Relaxed crystal structures

Na3HfTaSi3O12 (Cc), relaxed in HSE06:
{"group": "Cc", "cell": {"a": 15.408, "b": 8.999, "c": 9.2, "beta": 123.17}, "sites": [["Na", "4a", 0, 0.071, 0], ["Na", "4a", 0.1442, 0.3426, 0.7668], ["Na", "4a", 0.3515, 0.1172, 1.1156], ["Hf", "4a", 0.4297, 0.2459, 0.8842], ["Ta", "4a", 0.2263, 0.2526, 0.2676], ["Si", "4a", 0.1912, 0.1075, 0.5869], ["Si", "4a", 0.3276, 0.4616, 1.0785], ["Si", "4a", 0.47, 0.1138, 0.5696], ["O", "4a", 0.0779, 0.2984, 1.1295], ["O", "4a", 0.0793, 0.1698, 0.532], ["O", "4a", 0.1944, 0.0729, 1.1171], ["O", "4a", 0.2137, 0.1379, 0.4344], ["O", "4a", 0.2461, 0.3559, 1.0936], ["O", "4a", 0.2584, 0.4365, 0.4019], ["O", "4a", 0.2763, 0.1857, 0.7677], ["O", "4a", 0.3788, 0.198, 0.3922], ["O", "4a", 0.3945, 0.4371, 0.7464], ["O", "4a", 0.4052, 0.3555, 1.0599], ["O", "4a", 0.4431, 0.1246, 0.7143], ["O", "4a", 0.4813, 0.0612, 1.0469]]}

Na3HfNbSi3O12 (Cc), relaxed in HSE06:
{"group": "Cc", "cell": {"a": 15.573, "b": 9.053, "c": 9.031, "beta": 124.51}, "sites": [["Na", "4a", 0, 0.0645, 0], ["Na", "4a", 0.0901, 0.2759, 0.7746], ["Na", "4a", 0.3306, 0.1127, 1.0408], ["Hf", "4a", 0.4294, 0.2471, 0.8481], ["Nb", "4a", 0.2232, 0.254, 0.2244], ["Si", "4a", 0.1842, 0.1044, 0.5456], ["Si", "4a", 0.3255, 0.4579, 1.042], ["Si", "4a", 0.4704, 0.1086, 0.5263], ["O", "4a", 0.0726, 0.3052, 1.0608], ["O", "4a", 0.0794, 0.1679, 0.5162], ["O", "4a", 0.18, 0.077, 1.0527], ["O", "4a", 0.1973, 0.1425, 0.3794], ["O", "4a", 0.2403, 0.3536, 1.0426], ["O", "4a", 0.265, 0.4266, 0.3689], ["O", "4a", 0.2825, 0.1657, 0.7322], ["O", "4a", 0.3686, 0.1793, 0.3401], ["O", "4a", 0.3914, 0.4451, 0.7206], ["O", "4a", 0.4068, 0.3535, 1.0338], ["O", "4a", 0.4539, 0.1443, 0.682], ["O", "4a", 0.4799, 0.0676, 1.0228]]}

Na3HfNbSi3O12 (Cc), relaxed in HSE06:
{"group": "Cc", "cell": {"a": 15.394, "b": 8.997, "c": 9.198, "beta": 123.1}, "sites": [["Na", "4a", 0, 0.0716, 0], ["Na", "4a", 0.1446, 0.3432, 0.7673], ["Na", "4a", 0.3524, 0.1183, 1.119], ["Hf", "4a", 0.4299, 0.2459, 0.8849], ["Nb", "4a", 0.2259, 0.2529, 0.2683], ["Si", "4a", 0.1914, 0.1075, 0.5878], ["Si", "4a", 0.3278, 0.4618, 1.0794], ["Si", "4a", 0.4698, 0.1136, 0.57], ["O", "4a", 0.0782, 0.2988, 1.1313], ["O", "4a", 0.0795, 0.1698, 0.5323], ["O", "4a", 0.1949, 0.0729, 1.118], ["O", "4a", 0.214, 0.1389, 0.4348], ["O", "4a", 0.2461, 0.3563, 1.0945], ["O", "4a", 0.2588, 0.4356, 0.4029], ["O", "4a", 0.2763, 0.1863, 0.7681], ["O", "4a", 0.3792, 0.1982, 0.3929], ["O", "4a", 0.3949, 0.4369, 0.7471], ["O", "4a", 0.4053, 0.3556, 1.0604], ["O", "4a", 0.4428, 0.124, 0.7149], ["O", "4a", 0.4815, 0.0613, 1.0477]]}

K2HfSi3O9 (P63/m), relaxed in HSE06:
{"group": "P6_3/m", "cell": {"a": 6.95, "c": 10.215}, "sites": [["K", "4f", "1/3", "2/3", 0.0571], ["Hf", "2b", 0, 0, 0], ["Si", "6h", 0.3856, 0.1281, 0.25], ["O", "6h", 0.4879, 0.3985, 0.25], ["O", "12i", 0.022, 0.767, 0.6164]]}
